Relaxed surfaces of K4ZnSe3 (P21/m)

Miller indices refer to the conventional cell with roughly a = 8.6 Å, b = 4.7 Å, c = 13.1 Å, beta = 97.3°. A slab's termination, or an adsorbate's site, needn't be the most stable one. Unless it was free, the lattice is the bulk crystal's, which may come from another functional.

A (001) slab (8 K, 6 Se and 2 Zn atoms), relaxed in r2SCAN+rVV10:
16
Lattice="4.6865 0 0 0 8.7538 0 0 0 26.4096" pbc="T T F"
K 3.515 6.562 7.705
K 3.515 2.184 8.436
Se 1.172 4.504 8.934
Se 1.172 8.619 8.929
Zn 1.172 6.563 10.133
K 3.515 4.426 11.563
K 3.515 8.704 11.561
Se 1.172 6.566 12.492
Se 3.515 2.188 13.917
K 1.172 0.05 14.848
K 1.172 4.328 14.847
Zn 3.515 2.191 16.277
Se 3.515 0.135 17.481
Se 3.515 4.25 17.475
K 1.172 6.57 17.973
K 1.172 2.192 18.705

A (001) slab (8 K, 6 Se and 2 Zn atoms), relaxed in r2SCAN+rVV10:
16
Lattice="4.6865 0 0 0 8.7538 0 0 0 26.923" pbc="T T F"
Se 3.515 3.906 7.822
K 1.172 6.011 8.49
K 1.172 1.962 8.8
Zn 3.515 4.107 10.139
Se 3.515 6.295 11.12
Se 3.515 2.132 11.501
K 1.172 8.566 12.022
K 1.172 4.241 12.494
K 3.515 6.408 14.429
K 3.515 2.083 14.901
Se 1.172 8.517 15.422
Se 1.172 4.354 15.803
Zn 1.172 6.543 16.784
K 3.515 8.687 18.123
K 3.515 4.638 18.433
Se 1.172 6.743 19.102

A (10-1) slab (16 K, 12 Se and 4 Zn atoms), relaxed in r2SCAN+rVV10:
32
Lattice="4.6865 0 0 0 14.5368 0 0 0 30.3793" pbc="T T F"
K 3.515 7.611 8.126
K 3.515 3.31 8.256
Se 1.172 5.704 9.291
Se 3.515 10.409 9.584
Se 1.172 1.662 9.688
K 1.172 12.849 10.287
Zn 1.172 3.737 10.751
K 1.172 8.63 11.003
K 3.515 5.909 11.831
Zn 3.515 10.726 11.921
K 3.515 1.42 12.039
Se 3.515 12.875 12.841
Se 1.172 4.038 13.103
Se 3.515 8.798 13.38
K 1.172 11.101 14.433
K 1.172 7.032 14.969
K 3.515 3.374 15.41
K 3.515 13.842 15.947
Se 1.172 1.608 16.999
Se 3.515 6.369 17.277
Se 1.172 12.069 17.539
K 1.172 8.987 18.34
K 1.172 4.498 18.548
Zn 1.172 14.218 18.458
K 3.515 1.777 19.377
Zn 3.515 6.67 19.628
K 3.515 12.095 20.092
Se 3.515 8.745 20.691
Se 1.172 14.534 20.795
Se 3.515 4.703 21.088
K 1.172 7.097 22.123
K 1.172 2.795 22.253

A (100) slab (16 K, 12 Se and 4 Zn atoms), relaxed in r2SCAN+rVV10:
32
Lattice="4.6865 0 0 0 12.9565 0 0 0 32.3451" pbc="T T F"
K 1.172 9.565 7.881
Se 3.515 7.24 8.614
K 3.515 4.081 9.024
Se 3.515 11.16 9.65
Zn 3.515 8.915 10.295
K 1.172 6.689 10.805
Se 1.172 3.413 11.161
K 3.515 0.852 11.516
K 1.172 10.707 12.016
Se 3.515 8.277 12.619
K 3.515 5.031 13.06
Zn 1.172 2.672 13.453
Se 1.172 0.381 13.903
K 1.172 7.773 14.919
Se 1.172 4.28 15.21
K 3.515 1.661 15.883
K 1.172 11.296 16.463
Se 3.515 8.676 17.135
K 3.515 5.183 17.426
Se 3.515 12.575 18.442
Zn 3.515 10.285 18.892
K 1.172 7.926 19.285
Se 1.172 4.68 19.726
K 3.515 2.25 20.329
K 1.172 12.104 20.83
Se 3.515 9.544 21.184
K 3.515 6.268 21.54
Zn 1.172 4.042 22.05
Se 1.172 1.796 22.696
K 1.172 8.876 23.321
Se 1.172 5.716 23.731
K 3.515 3.391 24.464

A (110) slab (24 K, 18 Se and 6 Zn atoms), relaxed in r2SCAN+rVV10:
48
Lattice="9.9294 0 0 -1.6709 12.8484 0 0 0 27.0427" pbc="T T F"
K 5.618 6.067 7.549
Se 5.7 9.101 8.322
K 7.473 1.686 8.362
K 0.843 11.604 8.419
Se 2.856 4.845 8.812
Zn 7.723 10.083 9.013
K 2.801 8.162 9.311
Se 7.902 12.449 9.328
Se 4.54 1.012 9.357
Zn 4.609 3.365 9.382
K -0.143 5.489 9.89
Se -0.316 8.846 9.938
Se 6.692 4.346 10.207
K 4.854 11.443 10.439
K 1.572 2 10.508
K 6.73 7.591 10.998
K 3.814 5.55 11.843
K -1.215 11.274 12.265
K 5.519 1.681 12.446
Se 3.742 8.798 12.396
Se 0.797 4.508 12.912
K 0.641 7.97 13.152
Zn 5.704 9.772 13.364
Se 2.464 0.738 13.469
Se 5.794 12.111 13.574
Zn 2.555 3.077 13.679
K 7.617 4.879 13.891
Se 7.461 8.341 14.131
Se 4.517 4.051 14.647
K 2.739 11.168 14.596
K 9.473 1.574 14.778
K 4.444 7.299 15.2
K 1.529 5.257 16.044
K 6.686 10.849 16.535
K 3.404 1.405 16.604
Se 1.567 8.502 16.835
Se 8.575 4.002 17.105
K 8.401 7.36 17.153
Se 0.357 0.399 17.715
K 5.457 4.686 17.731
Zn 3.649 9.483 17.661
Se 3.719 11.837 17.686
Zn 0.536 2.765 18.03
Se 5.402 8.004 18.231
K 7.416 1.244 18.624
Se 2.558 3.748 18.721
K 0.785 11.162 18.681
K 2.64 6.782 19.493
